Relaxed structures: In0.625Ga0.375As/In0.375Al0.5625Ga0.0625As0.3125Sb0.6875 on In0.625Al0.375As(001)

Each layer is strained to the substrate's lattice, and an alloy is one quasirandom cell.

Bulk In0.375Al0.5625Ga0.0625As0.3125Sb0.6875, strained in its (001) plane (9 Al, 5 As, 1 Ga, 6 In and 11 Sb atoms), relaxed in r2SCAN+rVV10:
32
Lattice="8.3835 0 0 0 8.3835 0 0 0 12.7168" pbc="T T T"
Al 8.331 4.32 0.601
Al 4.225 4.196 0.707
In 8.317 8.281 0.654
Al 4.247 8.376 0.725
Sb 2.066 4.241 2.16
Sb 6.297 4.234 2.341
Sb 2.173 8.34 2.28
Sb 6.196 8.339 2.456
In 2.11 2.14 3.942
Al 6.266 2.114 3.93
In 2.234 6.241 4.071
Al 6.166 6.261 4.067
Sb 8.289 2.061 5.565
Sb 8.307 6.306 5.571
Sb 4.284 2.177 5.66
As 4.311 6.201 5.682
Al 4.321 4.298 7.226
In 8.277 4.182 7.295
In 4.215 8.292 7.304
In 8.378 8.377 7.385
Sb 2.2 4.218 8.809
As 6.175 4.23 8.845
As 2.112 8.352 8.931
As 6.281 8.354 8.943
Al 6.25 2.121 10.167
Ga 2.145 2.033 10.29
Al 6.34 6.267 10.278
Al 2.015 6.352 10.38
As 8.335 6.211 11.737
Sb 8.353 2.174 11.755
Sb 4.239 2.081 11.86
Sb 4.217 6.298 11.853

A superlattice of the two layers (14 Al, 30 As, 8 Ga, 26 In and 18 Sb atoms), relaxed in r2SCAN:
96
Lattice="8.3835 0 0 0 8.3835 0 0 0 36.8337" pbc="T T T"
Ga 4.219 4.262 0.687
In 4.214 8.326 0.679
In 0.002 4.203 0.812
In 8.376 8.376 0.808
As 2.248 4.216 2.168
As 6.157 4.213 2.183
As 2.138 8.375 2.28
As 6.257 8.377 2.301
In 2.171 2.139 3.777
In 6.227 2.141 3.765
In 2.152 6.256 3.81
In 6.243 6.255 3.795
As 8.374 2.208 5.245
As 8.372 6.182 5.283
As 4.215 2.097 5.415
As 4.214 6.292 5.422
Ga 4.226 0.003 6.749
In 8.338 0.012 6.702
Ga 4.221 4.192 6.734
Ga 8.346 4.185 6.693
As 2.083 4.189 7.965
As 2.187 0.002 8.072
As 6.287 4.189 8.131
As 6.183 0.002 8.239
In 2.121 2.133 9.548
Ga 6.247 2.131 9.549
In 2.123 6.25 9.546
Ga 6.247 6.251 9.548
As 8.279 2.092 10.92
As 8.28 6.288 10.92
As 4.283 2.198 11.029
As 4.283 6.181 11.036
In 4.224 0.002 12.48
Ga 4.23 4.183 12.469
In 8.349 4.19 12.465
In 8.344 8.382 12.472
As 2.201 4.182 13.866
As 6.183 4.181 13.933
As 2.089 0.002 13.991
As 6.288 0.003 14.054
In 2.118 2.133 15.511
In 6.268 2.131 15.536
In 2.132 6.243 15.489
In 6.25 6.245 15.511
As 8.377 6.171 17.007
As 4.197 2.098 17.12
As 8.381 2.192 17.065
As 4.195 6.273 17.114
Al 4.221 4.185 18.445
Al 4.211 8.377 18.41
Al 8.338 4.21 18.46
In 8.353 8.344 18.488
Sb 2.1 4.216 19.944
Sb 6.264 4.211 20.109
Sb 2.218 8.35 20.059
Sb 6.148 8.344 20.164
In 2.143 2.135 21.718
Al 6.233 2.092 21.669
In 2.25 6.233 21.812
Al 6.161 6.268 21.777
Sb 8.28 2.052 23.268
Sb 8.304 6.311 23.268
Sb 4.297 2.173 23.427
As 4.327 6.202 23.405
Al 4.328 4.307 24.945
In 8.274 4.182 24.98
In 4.219 8.281 25.023
In 8.379 8.374 25.081
Sb 2.194 4.221 26.496
As 6.186 4.234 26.537
As 2.109 8.351 26.617
As 6.289 8.353 26.633
Al 6.258 2.121 27.835
Al 6.345 6.271 27.948
Ga 2.145 2.031 27.963
Al 2.015 6.357 28.053
Sb 8.353 2.173 29.414
As 8.333 6.222 29.387
Sb 4.247 2.079 29.512
Sb 4.223 6.307 29.505
Al 8.329 4.33 30.94
Al 4.225 4.198 31.05
In 8.295 8.281 31.018
Al 4.262 8.38 31.09
Sb 2.061 4.257 32.475
Sb 2.167 8.339 32.598
Sb 6.301 4.245 32.66
Sb 6.194 8.343 32.84
In 2.082 2.147 34.223
Al 6.285 2.154 34.261
In 2.243 6.247 34.378
Al 6.162 6.232 34.412
Sb 8.305 2.101 35.891
Sb 4.255 2.208 35.912
Sb 8.323 6.286 35.876
As 4.291 6.184 35.993
